Relaxed structures from a DFT study of the Σ21 (541)[-111] symmetric tilt grain boundary in CsCl-type NiAl

They can include metastable forms and reference structures, such as a clean host or a free molecule. Learned potentials proposed many of the starting structures, and made any amorphous part.

One form of the boundary (58 Al and 58 Ni atoms), relaxed in r2SCAN:
116
Lattice="4.9602 0 0 0 10.7152 0 0 0 26.0471" pbc="T T T"
Al 0.816 5.209 0.119
Ni 3.309 5.213 0.142
Al 2.562 7.56 0.55
Ni 0.101 7.569 0.56
Ni 1.704 9.851 0.891
Al 4.178 9.854 0.907
Al 0.754 1.376 1.317
Ni 3.207 1.385 1.3
Al 2.414 3.669 1.822
Ni 4.892 3.668 1.829
Ni 1.69 5.991 2.309
Al 4.168 5.999 2.29
Al 0.924 8.321 2.73
Ni 3.411 8.328 2.723
Al 2.491 10.6 3.112
Ni 0.022 10.584 3.164
Ni 1.516 2.137 3.542
Al 4.027 2.119 3.509
Ni 3.303 4.454 4.038
Al 0.819 4.475 4.082
Al 2.539 6.745 4.476
Ni 0.046 6.774 4.452
Ni 1.843 9.11 4.91
Al 4.264 9.119 4.936
Al 0.811 0.565 5.441
Ni 3.262 0.604 5.358
Ni 4.784 2.824 5.648
Al 2.354 2.856 5.653
Al 4.247 5.303 6.354
Ni 1.815 5.334 6.45
Al 0.938 7.628 6.524
Ni 3.463 7.608 6.518
Al 2.533 9.646 7.522
Ni 1.699 1.192 7.643
Al 4.169 1.18 7.619
Ni 3.274 3.442 7.683
Al 0.8 3.484 7.674
Ni 0.034 9.524 7.838
Al 2.536 6.881 8.489
Ni 0.076 6.898 8.565
Ni 1.647 4.832 9.369
Al 4.125 4.823 9.354
Ni 4.904 2.48 9.647
Ni 3.306 0.103 9.727
Al 2.43 2.454 9.655
Al 0.829 0.127 9.776
Ni 1.625 8.499 10.217
Al 4.125 8.534 10.161
Ni 0.1 6.303 11.005
Al 2.542 6.292 11.042
Al 0.778 3.947 11.447
Ni 3.244 3.949 11.448
Ni 1.565 1.604 11.732
Al 4.064 1.615 11.737
Ni 0.008 10.056 12.025
Al 2.485 10.059 12.014
Al 0.904 7.842 12.616
Ni 3.413 7.861 12.582
Al 4.144 5.506 13.143
Ni 1.651 5.503 13.165
Ni 4.859 3.147 13.584
Al 2.398 3.155 13.573
Al 0.783 0.861 13.931
Ni 3.256 0.864 13.914
Ni 1.753 9.33 14.324
Al 4.206 9.339 14.34
Al 2.546 7.046 14.845
Ni 0.068 7.048 14.852
Al 0.792 4.717 15.314
Ni 3.27 4.724 15.332
Ni 1.549 2.387 15.746
Al 4.036 2.394 15.753
Al 2.469 0.115 16.135
Ni 4.938 0.132 16.187
Al 0.933 8.596 16.532
Ni 3.444 8.578 16.566
Al 4.142 6.24 17.105
Ni 1.658 6.261 17.061
Ni 4.914 3.941 17.476
Al 2.421 3.97 17.5
Ni 3.117 1.605 17.934
Al 0.696 1.596 17.96
Ni 1.698 10.111 18.381
Al 4.149 10.151 18.465
Ni 0.176 7.891 18.671
Al 2.606 7.859 18.676
Al 0.713 5.413 19.377
Ni 1.497 3.107 19.542
Al 4.022 3.087 19.548
Ni 3.145 5.381 19.474
Al 2.427 1.069 20.545
Al 0.791 9.535 20.642
Al 4.161 7.231 20.698
Ni 1.686 7.273 20.707
Ni 3.261 9.524 20.667
Ni 4.926 1.191 20.861
Al 2.424 3.834 21.512
Ni 4.885 3.818 21.588
Al 0.836 5.892 22.377
Ni 3.313 5.883 22.392
Ni 0.056 8.235 22.67
Al 2.531 8.261 22.678
Ni 1.654 10.613 22.751
Al 4.131 10.589 22.8
Al 0.835 2.181 23.184
Ni 3.335 2.216 23.24
Ni 4.86 4.413 24.029
Al 2.419 4.424 24.065
Ni 1.717 6.766 24.471
Al 4.182 6.768 24.471
Al 0.896 9.1 24.761
Ni 3.395 9.111 24.756
Al 2.475 0.656 25.038
Ni 4.952 0.659 25.049
Ni 1.547 2.854 25.606
Al 4.056 2.873 25.64

One form of the boundary (60 Al and 60 Ni atoms), relaxed in r2SCAN:
120
Lattice="4.9602 0 0 0 10.7152 0 0 0 26.9707" pbc="T T T"
Ni 3.34 4.846 0.137
Al 0.843 4.863 0.167
Ni 0.048 7.154 0.649
Al 2.53 7.157 0.6
Al 4.168 9.446 1.017
Ni 1.686 9.451 1.004
Al 0.798 1.021 1.417
Ni 3.283 1.009 1.468
Al 2.399 3.28 1.834
Ni 4.85 3.298 1.86
Ni 1.677 5.615 2.373
Al 4.145 5.633 2.415
Al 0.878 7.893 2.807
Ni 3.345 7.924 2.782
Ni 0.157 10.242 3.197
Al 2.577 10.256 3.231
Al 4.105 1.707 3.742
Ni 1.595 1.751 3.654
Al 0.707 4.006 3.981
Ni 3.136 3.974 3.98
Al 2.591 6.455 4.686
Ni 0.157 6.496 4.799
Ni 1.798 8.76 4.842
Al 4.229 8.795 4.852
Al 0.872 0.096 5.805
Al 2.508 2.322 5.935
Ni 0.033 2.344 5.95
Ni 1.616 4.592 6.016
Al 4.104 4.637 6.005
Ni 3.328 10.66 6.219
Al 0.867 8.053 6.822
Ni 3.37 8.05 6.892
Al 2.467 5.976 7.68
Ni 4.955 5.983 7.702
Al 0.766 3.597 7.979
Ni 3.235 3.626 7.972
Ni 1.643 1.25 8.056
Al 4.131 1.281 8.112
Al 2.475 9.688 8.505
Ni 4.935 9.658 8.58
Ni 3.422 7.452 9.324
Al 0.9 7.446 9.367
Ni 1.577 5.096 9.774
Al 4.076 5.089 9.77
Al 2.406 2.764 10.076
Ni 4.865 2.75 10.062
Al 0.834 0.5 10.368
Ni 3.319 0.496 10.372
Ni 1.767 9.016 10.911
Al 4.216 8.996 10.943
Ni 0 6.638 11.476
Al 2.496 6.654 11.457
Al 0.745 4.293 11.907
Ni 3.202 4.306 11.91
Ni 1.615 2.008 12.273
Al 4.098 2.023 12.274
Ni 0.064 10.486 12.687
Al 2.526 10.477 12.696
Al 0.902 8.205 13.143
Ni 3.398 8.187 13.147
Ni 1.62 5.869 13.623
Al 4.117 5.852 13.652
Al 2.43 3.558 14.085
Ni 4.912 3.561 14.135
Al 0.792 1.269 14.502
Ni 3.274 1.264 14.489
Al 4.162 9.694 14.902
Ni 1.677 9.707 14.953
Ni 0.11 7.417 15.345
Al 2.561 7.435 15.32
Al 0.815 5.083 15.9
Ni 3.283 5.1 15.858
Ni 1.615 2.791 16.268
Al 4.082 2.822 16.292
Al 2.383 0.459 16.717
Ni 4.803 0.473 16.683
Ni 3.365 8.964 17.139
Al 0.856 9.008 17.227
Ni 1.824 6.742 17.465
Al 4.253 6.709 17.466
Al 2.369 4.26 18.171
Al 0.732 1.92 18.337
Ni 3.163 1.956 18.328
Ni 4.803 4.219 18.285
Al 4.088 10.619 19.291
Al 2.453 8.393 19.42
Ni 4.927 8.371 19.436
Al 0.856 6.079 19.49
Ni 3.344 6.124 19.501
Ni 1.632 0.055 19.705
Al 4.093 2.662 20.307
Ni 1.59 2.665 20.377
Ni 0.006 4.732 21.187
Al 2.493 4.739 21.165
Ni 1.725 7.09 21.458
Al 4.195 7.118 21.465
Ni 3.317 9.465 21.542
Al 0.829 9.434 21.597
Al 2.486 1.028 21.991
Ni 0.025 1.057 22.066
Ni 1.538 3.264 22.81
Al 4.061 3.269 22.852
Al 0.884 5.627 23.255
Ni 3.384 5.619 23.259
Ni 0.095 7.965 23.547
Al 2.555 7.951 23.561
Ni 1.641 10.219 23.857
Al 4.126 10.215 23.854
Al 0.744 1.719 24.428
Ni 3.193 1.699 24.396
Al 2.464 4.061 24.942
Ni 0 4.077 24.962
Ni 1.758 6.409 25.395
Al 4.216 6.422 25.393
Al 0.863 8.693 25.76
Ni 3.345 8.707 25.758
Al 2.434 0.239 26.181
Ni 4.896 0.229 26.172
Ni 1.562 2.528 26.632
Al 4.058 2.511 26.629

One form of the boundary (56 Al and 56 Ni atoms), relaxed in r2SCAN:
112
Lattice="4.9602 0 0 0 10.7152 0 0 0 25.2786" pbc="T T T"
Al 1.344 7.724 0.046
Ni 3.821 7.73 0.047
Ni 0.482 10.019 0.438
Al 2.974 10.028 0.427
Ni 2.162 1.614 0.885
Al 4.645 1.61 0.893
Al 1.414 3.924 1.435
Ni 3.907 3.908 1.505
Al 3.044 6.186 1.828
Ni 0.54 6.195 1.863
Ni 2.22 8.524 2.226
Al 4.689 8.517 2.248
Al 1.303 0.069 2.612
Ni 3.769 0.08 2.638
Ni 0.497 2.338 3.064
Al 2.942 2.396 3.137
Ni 2.333 4.675 3.707
Al 4.827 4.567 3.779
Al 1.473 6.936 3.935
Ni 3.937 6.952 3.938
Ni 0.57 9.334 4.445
Al 3.025 9.351 4.505
Ni 1.9 0.865 4.769
Al 4.389 0.979 4.783
Al 1.979 2.98 6.03
Ni 0.997 5.271 5.953
Al 3.454 5.311 5.958
Al 0.062 7.587 5.959
Ni 2.541 7.564 5.961
Ni 4.482 3.004 6.4
Ni 3.069 0.798 6.939
Al 0.611 0.655 6.954
Ni 1.157 9.083 7.493
Al 3.599 9.179 7.45
Al 1.775 6.709 7.961
Ni 4.217 6.729 7.962
Ni 2.718 4.43 8.148
Al 0.244 4.492 8.199
Ni 1.25 2.282 8.624
Al 3.715 2.257 8.671
Al 2.064 10.676 9.141
Ni 4.56 10.688 9.076
Al 0.225 8.326 9.623
Ni 2.691 8.295 9.638
Ni 0.98 6.008 10.098
Al 3.486 5.991 10.097
Al 1.957 3.755 10.466
Ni 4.449 3.754 10.471
Al 0.372 1.475 10.872
Ni 2.863 1.491 10.879
Ni 1.147 9.873 11.311
Al 3.628 9.884 11.315
Al 1.875 7.549 11.849
Ni 4.342 7.561 11.834
Al 0.251 5.279 12.302
Ni 2.728 5.271 12.301
Ni 1.139 2.985 12.686
Al 3.617 2.991 12.685
Al 1.986 0.688 13.066
Ni 4.478 0.696 13.077
Al 0.315 9.105 13.532
Ni 2.799 9.102 13.525
Ni 1.053 6.807 14.144
Al 3.546 6.791 14.074
Al 1.917 4.529 14.468
Ni 4.42 4.52 14.502
Al 0.271 2.198 14.888
Ni 2.74 2.191 14.866
Ni 1.191 10.636 15.277
Al 3.657 10.647 15.251
Ni 4.463 8.378 15.703
Al 2.018 8.319 15.776
Ni 2.627 6.04 16.347
Al 0.133 6.149 16.418
Ni 1.023 3.763 16.577
Al 3.487 3.779 16.574
Al 1.936 1.365 17.144
Ni 4.39 1.381 17.084
Al 0.571 9.736 17.422
Ni 3.06 9.85 17.408
Al 4.898 3.128 18.598
Ni 2.419 3.152 18.6
Al 1.506 5.405 18.597
Ni 3.964 5.444 18.592
Al 2.981 7.735 18.669
Ni 0.479 7.711 19.04
Ni 1.891 9.917 19.578
Al 4.349 10.06 19.593
Al 1.361 1.536 20.089
Ni 3.803 1.632 20.133
Ni 0.743 3.986 20.602
Al 3.185 4.007 20.6
Al 4.716 6.223 20.838
Ni 2.242 6.285 20.787
Ni 3.71 8.434 21.264
Al 1.245 8.458 21.31
Ni 0.4 0.027 21.715
Al 2.896 0.039 21.78
Ni 2.269 2.42 22.278
Al 4.735 2.389 22.263
Al 1.474 4.724 22.736
Ni 3.981 4.707 22.737
Ni 0.511 6.961 23.11
Al 3.003 6.96 23.105
Ni 2.097 9.224 23.518
Al 4.588 9.241 23.511
Ni 3.813 0.842 23.95
Al 1.332 0.831 23.955
Ni 0.618 3.154 24.473
Al 3.085 3.167 24.488
Ni 2.232 5.444 24.94
Al 4.71 5.437 24.942

One form of the boundary (54 Al and 54 Ni atoms), relaxed in r2SCAN:
108
Lattice="4.9602 0 0 0 10.7152 0 0 0 24.2943" pbc="T T T"
Al 1.115 0.325 0.298
Ni 3.568 0.297 0.29
Al 2.963 2.717 0.837
Ni 0.526 2.726 0.903
Ni 2.198 5.001 1.323
Al 4.697 4.971 1.285
Ni 3.813 7.306 1.729
Al 1.309 7.284 1.96
Al 2.762 9.527 2.193
Ni 1.965 1.073 2.324
Ni 0.285 9.537 2.271
Al 4.408 1.146 2.355
Ni 4.082 3.371 3.172
Al 1.617 3.146 3.353
Ni 0.805 5.418 3.437
Al 3.289 5.61 3.387
Ni 3.285 0.06 4.218
Al 0.809 0.252 4.268
Al 4.097 8.503 4.302
Ni 1.602 8.729 4.483
Ni 4.445 6.431 5.331
Al 1.928 6.503 5.3
Ni 2.765 4.179 5.384
Al 0.282 4.169 5.462
Al 3.789 1.927 5.695
Ni 1.333 1.949 5.926
Ni 4.678 10.359 6.332
Al 2.217 10.329 6.37
Al 0.483 8.074 6.818
Ni 3.006 8.084 6.752
Ni 1.088 5.655 7.366
Al 3.595 5.682 7.357
Al 2.051 3.438 7.681
Ni 4.52 3.394 7.671
Al 0.49 1.156 8.087
Ni 2.989 1.196 8.071
Ni 1.312 9.582 8.521
Al 3.792 9.581 8.559
Al 2.044 7.273 9.022
Ni 4.517 7.263 9.034
Al 0.321 4.945 9.533
Ni 2.788 4.946 9.508
Ni 1.24 2.679 9.901
Al 3.72 2.679 9.901
Al 2.159 0.412 10.27
Ni 4.652 0.412 10.294
Al 0.436 8.8 10.78
Ni 2.923 8.809 10.769
Al 3.649 6.492 11.243
Ni 1.168 6.491 11.281
Al 1.99 4.201 11.715
Ni 4.452 4.161 11.732
Al 0.429 1.92 12.122
Ni 2.92 1.964 12.131
Ni 1.393 10.418 12.437
Al 3.846 10.39 12.445
Al 1.997 7.999 12.984
Ni 4.435 7.989 13.05
Al 0.264 5.744 13.432
Ni 2.762 5.714 13.471
Ni 1.147 3.409 13.877
Al 3.651 3.431 14.107
Al 2.198 1.188 14.34
Ni 4.675 1.178 14.418
Al 0.552 9.569 14.502
Ni 2.996 9.642 14.471
Ni 0.878 7.344 15.32
Al 1.671 5.106 15.534
Al 3.343 7.569 15.5
Ni 4.155 5.298 15.584
Al 0.863 2.212 16.45
Al 4.152 10.463 16.415
Ni 1.675 10.655 16.365
Ni 3.358 1.986 16.63
Al 3.032 4.212 17.447
Ni 0.516 4.284 17.478
Ni 2.195 6.536 17.531
Al 4.678 6.546 17.609
Al 1.171 8.788 17.842
Ni 3.627 8.766 18.073
Ni 0.282 0.356 18.479
Al 2.744 0.386 18.517
Ni 1.954 2.631 18.899
Al 4.477 2.641 18.965
Al 1.366 5.033 19.504
Ni 3.873 5.06 19.513
Ni 0.44 7.321 19.818
Al 2.91 7.278 19.828
Ni 1.972 9.519 20.218
Al 4.47 9.559 20.234
Al 1.169 1.135 20.706
Ni 3.648 1.133 20.669
Al 2.916 3.443 21.169
Ni 0.443 3.452 21.181
Ni 2.172 5.77 21.655
Al 4.639 5.77 21.68
Al 1.24 8.036 22.048
Ni 3.72 8.036 22.048
Ni 0.308 10.303 22.441
Al 2.801 10.303 22.417
Ni 2.037 1.906 22.916
Al 4.524 1.915 22.928
Al 1.311 4.223 23.39
Ni 3.792 4.224 23.428
Al 2.97 6.514 23.862
Ni 0.508 6.554 23.879
Ni 2.04 8.751 24.278
Al 4.531 8.795 24.269

One form of the boundary (54 Al and 54 Ni atoms), relaxed in r2SCAN:
108
Lattice="4.9602 0 0 0 10.7152 0 0 0 24.5023" pbc="T T T"
Al 0.028 7.9 0.027
Ni 2.52 7.886 0.013
Al 1.634 10.172 0.411
Ni 4.101 10.185 0.397
Ni 0.821 1.764 0.825
Al 3.293 1.777 0.827
Al 0.001 4.081 1.238
Ni 2.473 4.074 1.332
Al 1.681 6.384 1.776
Ni 4.16 6.398 1.766
Ni 0.835 8.617 2.327
Al 3.317 8.664 2.253
Al 4.899 0.201 2.547
Ni 2.394 0.2 2.578
Ni 4.195 2.592 2.993
Al 1.678 2.606 3.068
Ni 0.763 4.873 3.431
Al 3.296 4.797 3.495
Ni 2.532 7.117 3.997
Al 0.007 7.166 4.139
Al 1.668 9.432 4.524
Ni 4.131 9.477 4.499
Ni 0.773 1.048 4.568
Al 3.277 1.065 4.576
Al 0.043 3.136 5.499
Al 1.704 5.419 5.537
Ni 4.192 5.404 5.571
Ni 2.546 3.022 5.858
Al 1.712 0.634 6.647
Ni 4.202 0.568 6.632
Al 0.062 8.95 6.794
Ni 2.558 9 6.851
Al 3.264 6.674 7.348
Ni 0.774 6.614 7.422
Ni 4.088 4.279 7.788
Al 1.612 4.274 7.851
Al 0.036 2.075 8.299
Ni 2.577 2.068 8.346
Ni 0.84 10.49 8.696
Al 3.332 10.465 8.705
Al 1.663 8.186 9.051
Ni 4.15 8.183 9.053
Ni 2.412 5.866 9.562
Al 4.895 5.852 9.557
Ni 0.8 3.582 10.044
Al 3.293 3.605 10.057
Al 1.674 1.292 10.474
Ni 4.148 1.307 10.499
Ni 2.484 9.683 10.844
Al 0.007 9.706 10.884
Ni 0.818 7.407 11.274
Al 3.295 7.405 11.31
Al 1.625 5.119 11.801
Ni 4.096 5.112 11.797
Ni 2.44 2.829 12.264
Al 4.932 2.815 12.278
Ni 0.86 0.53 12.649
Al 3.327 0.543 12.662
Al 1.667 8.938 13.078
Ni 4.139 8.951 13.076
Al 4.959 6.635 13.489
Ni 2.487 6.641 13.583
Ni 0.8 4.317 14.017
Al 3.279 4.331 14.027
Al 1.644 2.052 14.504
Ni 4.125 2.098 14.578
Al 0.061 10.514 14.799
Ni 2.567 10.515 14.829
Ni 0.765 8.123 15.244
Al 3.282 8.11 15.319
Ni 4.197 5.842 15.682
Al 1.664 5.918 15.746
Ni 2.428 3.598 16.248
Al 4.953 3.549 16.391
Ni 0.829 1.238 16.75
Al 3.292 1.284 16.775
Al 1.683 9.65 16.827
Ni 4.187 9.668 16.819
Ni 0.768 5.311 17.822
Al 3.256 5.297 17.788
Al 4.917 7.579 17.75
Ni 2.414 7.693 18.109
Ni 0.758 10.147 18.883
Al 3.248 10.082 18.898
Al 4.898 1.765 19.045
Ni 2.402 1.715 19.102
Al 1.696 4.042 19.599
Ni 4.186 4.101 19.673
Ni 0.872 6.436 20.039
Al 3.348 6.442 20.102
Ni 2.383 8.647 20.597
Al 4.924 8.64 20.551
Ni 4.12 0.225 20.947
Al 1.628 0.25 20.957
Ni 0.81 2.532 21.304
Al 3.297 2.529 21.302
Ni 2.548 4.849 21.813
Al 0.065 4.863 21.808
Al 1.667 7.111 22.308
Ni 4.16 7.133 22.296
Al 3.286 9.423 22.725
Ni 0.812 9.408 22.75
Ni 2.476 1.032 23.096
Al 4.953 1.009 23.135
Ni 4.142 3.308 23.526
Al 1.665 3.31 23.562
Ni 0.864 5.603 24.049
Al 3.336 5.596 24.052

The cleaved cell (58 Al and 58 Ni atoms), relaxed in r2SCAN:
116
Lattice="4.9602 0 0 0 10.7152 0 0 0 39.0471" pbc="T T F"
Al 2.423 6.208 6.903
Ni 4.852 6.14 7.056
Al 0.784 3.945 7.229
Ni 3.255 3.972 7.441
Al 4.112 1.706 7.638
Ni 1.634 1.739 7.841
Al 2.493 10.153 8.032
Ni 0.02 10.224 8.225
Al 0.813 7.888 8.414
Ni 3.322 7.87 8.53
Ni 1.573 5.548 9.114
Al 4.067 5.52 9.124
Al 2.43 3.246 9.535
Ni 4.916 3.228 9.554
Al 0.801 0.938 9.942
Ni 3.282 0.944 9.928
Ni 1.677 9.338 10.26
Al 4.148 9.365 10.304
Ni 0.027 7.082 10.774
Al 2.502 7.081 10.775
Al 0.8 4.776 11.29
Ni 3.286 4.774 11.327
Ni 1.578 2.448 11.707
Al 4.061 2.459 11.726
Al 2.444 0.143 12.093
Ni 4.904 0.171 12.145
Al 0.894 8.629 12.491
Ni 3.401 8.604 12.513
Ni 1.67 6.32 13.017
Al 4.153 6.294 13.069
Al 2.433 4.023 13.48
Ni 4.927 3.994 13.459
Al 0.7 1.634 13.914
Ni 3.116 1.646 13.878
Ni 1.698 10.145 14.344
Al 4.149 10.188 14.421
Al 2.612 7.896 14.647
Ni 0.187 7.933 14.654
Al 0.732 5.45 15.344
Ni 1.511 3.137 15.509
Al 4.037 3.106 15.517
Ni 3.163 5.402 15.459
Al 2.443 1.08 16.472
Ni 3.282 9.543 16.626
Al 0.807 9.567 16.607
Ni 1.703 7.298 16.682
Al 4.173 7.254 16.668
Ni 4.951 1.225 16.849
Al 2.445 3.834 17.491
Ni 4.905 3.833 17.563
Al 0.847 5.91 18.342
Ni 3.319 5.903 18.361
Ni 0.075 8.267 18.632
Al 2.548 8.293 18.645
Ni 1.678 10.647 18.71
Al 4.15 10.619 18.771
Al 0.847 2.202 19.172
Ni 3.346 2.238 19.244
Al 2.424 4.444 20.039
Ni 4.86 4.437 19.995
Ni 1.731 6.791 20.433
Al 4.197 6.795 20.428
Al 0.914 9.129 20.724
Ni 3.415 9.137 20.718
Ni 0.002 0.679 21.036
Al 2.488 0.677 21.025
Ni 1.56 2.872 21.588
Al 4.071 2.895 21.623
Al 0.835 5.23 22.129
Ni 3.335 5.244 22.152
Ni 0.121 7.584 22.557
Al 2.577 7.589 22.555
Ni 1.704 9.873 22.913
Al 4.178 9.869 22.92
Al 0.779 1.403 23.354
Ni 3.239 1.4 23.354
Al 2.447 3.696 23.833
Ni 4.919 3.702 23.844
Ni 1.726 6.031 24.285
Al 4.195 6.035 24.315
Al 0.888 8.331 24.743
Ni 3.373 8.336 24.744
Ni 4.944 10.603 25.149
Al 2.472 10.604 25.151
Ni 1.601 2.177 25.571
Al 4.091 2.176 25.572
Al 0.843 4.495 26.045
Ni 3.321 4.498 26.048
Ni 0.053 6.796 26.527
Al 2.529 6.793 26.513
Ni 1.675 9.076 26.957
Al 4.159 9.069 26.952
Al 0.822 0.65 27.347
Ni 3.3 0.645 27.355
Al 2.465 2.944 27.765
Ni 4.942 2.938 27.761
Ni 1.707 5.254 28.271
Al 4.173 5.261 28.281
Al 0.873 7.54 28.736
Ni 3.359 7.524 28.763
Ni 0.04 9.84 29.13
Al 2.518 9.84 29.131
Ni 1.657 1.405 29.533
Al 4.132 1.416 29.539
Al 0.798 3.694 29.935
Ni 3.267 3.71 29.943
Ni 0.06 6.044 30.506
Al 2.51 6.063 30.625
Ni 1.718 8.393 30.821
Al 4.191 8.326 31.01
Ni 3.342 10.627 31.232
Al 0.856 10.588 31.436
Ni 0.001 2.146 31.631
Al 2.489 2.116 31.848
Ni 1.596 4.314 31.997
Al 4.125 4.382 32.144
